Relaxed surfaces of Ca3Lu2O6 (P-3m1)

Miller indices refer to the conventional cell with roughly a = 3.5 Å, c = 14.0 Å. A slab's termination, or an adsorbate's site, needn't be the most stable one. Unless it was free, the lattice is the bulk crystal's, which may come from another functional.

A (0001) slab (3 Ca, 2 Lu and 6 O atoms), relaxed in r2SCAN:
11
Lattice="3.4792 0 0 -1.7396 3.013 0 0 0 27.6216" pbc="T T F"
O 0 2.009 7.563
Lu 1.74 1.004 8.259
O 0 0 9.745
Ca 0 2.009 11.083
O 1.74 1.004 12.448
Ca 0 0 13.811
O 0 2.009 15.174
Ca 1.74 1.004 16.538
O 0 0 17.877
Lu 0 2.009 19.362
O 1.74 1.004 20.058

A (0001) slab with F added as an adsorbate (9 Ca, 1 F, 6 Lu and 18 O atoms, net moment 1 μB), relaxed in r2SCAN with the first 24 atoms held:
34
Lattice="0 6.0261 0 -5.2188 3.013 0 0 0 27.6216" pbc="T T F"
O -3.479 2.009 6.313
O 0 2.009 6.313
O -1.74 5.022 6.313
Lu -1.74 1.004 7.009
Lu -3.479 4.017 7.009
Lu 0 4.017 7.009
O 0 0 8.495
O -1.74 3.013 8.495
O -3.479 6.026 8.495
Ca -3.479 2.009 9.833
Ca 0 2.009 9.833
Ca -1.74 5.022 9.833
O -1.74 1.004 11.198
O -3.479 4.017 11.198
O 0 4.017 11.198
Ca 0 0 12.561
Ca -1.74 3.013 12.561
Ca -3.479 6.026 12.561
O -3.479 2.009 13.924
O 0 2.009 13.924
O -1.74 5.022 13.924
Ca -1.74 1.004 15.288
Ca -3.479 4.017 15.288
Ca 0 4.017 15.288
O -1.921 3.118 16.587
O 0 5.817 16.586
O -3.298 6.131 16.586
Lu -3.477 2.009 17.998
Lu -1.744 5.023 17.998
O -3.448 3.997 18.849
O -0.002 4.056 18.844
O -1.78 7.007 18.856
Lu -0.005 2.008 19.469
F -5.207 5.047 21.408

A (0001) slab with F added as an adsorbate (9 Ca, 1 F, 6 Lu and 18 O atoms, net moment 1 μB), relaxed in r2SCAN with the first 24 atoms held:
34
Lattice="0 6.0261 0 -5.2188 3.013 0 0 0 27.6216" pbc="T T F"
O -3.479 2.009 6.313
O 0 2.009 6.313
O -1.74 5.022 6.313
Lu -1.74 1.004 7.009
Lu -3.479 4.017 7.009
Lu 0 4.017 7.009
O 0 0 8.495
O -1.74 3.013 8.495
O -3.479 6.026 8.495
Ca -3.479 2.009 9.833
Ca 0 2.009 9.833
Ca -1.74 5.022 9.833
O -1.74 1.004 11.198
O -3.479 4.017 11.198
O 0 4.017 11.198
Ca 0 0 12.561
Ca -1.74 3.013 12.561
Ca -3.479 6.026 12.561
O -3.479 2.009 13.924
O 0 2.009 13.924
O -1.74 5.022 13.924
Ca -1.74 1.004 15.288
Ca -3.479 4.017 15.288
Ca 0 4.017 15.288
O -1.629 2.898 16.565
O -3.521 6.179 16.568
O -0.074 5.985 16.68
Lu -3.475 2.024 18.097
Lu -5.214 5.03 18.096
O -3.187 4.199 18.224
Lu -1.372 5.242 18.358
O -1.809 1.183 18.896
O -5.106 6.893 18.892
F -4.792 3.266 19.495

A (0001) slab (9 Ca, 6 Lu and 18 O atoms), relaxed in r2SCAN with the first 24 atoms held:
33
Lattice="0 6.0261 0 -5.2188 3.013 0 0 0 27.6216" pbc="T T F"
O -3.479 2.009 6.313
O 0 2.009 6.313
O -1.74 5.022 6.313
Lu -1.74 1.004 7.009
Lu -3.479 4.017 7.009
Lu 0 4.017 7.009
O 0 0 8.495
O -1.74 3.013 8.495
O -3.479 6.026 8.495
Ca -3.479 2.009 9.833
Ca 0 2.009 9.833
Ca -1.74 5.022 9.833
O -1.74 1.004 11.198
O -3.479 4.017 11.198
O 0 4.017 11.198
Ca 0 0 12.561
Ca -1.74 3.013 12.561
Ca -3.479 6.026 12.561
O -3.479 2.009 13.924
O 0 2.009 13.924
O -1.74 5.022 13.924
Ca -1.74 1.004 15.288
Ca -3.479 4.017 15.288
Ca 0 4.017 15.288
O 0 0.001 16.627
O -1.739 3.013 16.627
O -3.478 6.027 16.627
Lu -3.478 2.01 18.113
Lu 0 2.01 18.113
Lu -1.739 5.024 18.113
O -1.739 1.006 18.811
O -3.479 4.019 18.808
O 0.001 4.019 18.808

A (0001) slab (9 Ca, 6 Lu and 18 O atoms), relaxed in HSE06+D4 with the first 24 atoms held:
33
Lattice="0 6.0261 0 -5.2188 3.013 0 0 0 27.6216" pbc="T T F"
O -3.479 2.009 6.313
O 0 2.009 6.313
O -1.74 5.022 6.313
Lu -1.74 1.004 7.009
Lu -3.479 4.017 7.009
Lu 0 4.017 7.009
O 0 0 8.495
O -1.74 3.013 8.495
O -3.479 6.026 8.495
Ca -3.479 2.009 9.833
Ca 0 2.009 9.833
Ca -1.74 5.022 9.833
O -1.74 1.004 11.198
O -3.479 4.017 11.198
O 0 4.017 11.198
Ca 0 0 12.561
Ca -1.74 3.013 12.561
Ca -3.479 6.026 12.561
O -3.479 2.009 13.924
O 0 2.009 13.924
O -1.74 5.022 13.924
Ca -1.74 1.004 15.288
Ca -3.479 4.017 15.288
Ca 0 4.017 15.288
O 0 0 16.614
O -1.74 3.013 16.614
O -3.479 6.026 16.614
Lu -3.479 2.009 18.097
Lu 0 2.009 18.097
Lu -1.74 5.022 18.097
O -1.74 1.004 18.787
O -3.479 4.017 18.787
O 0 4.017 18.787
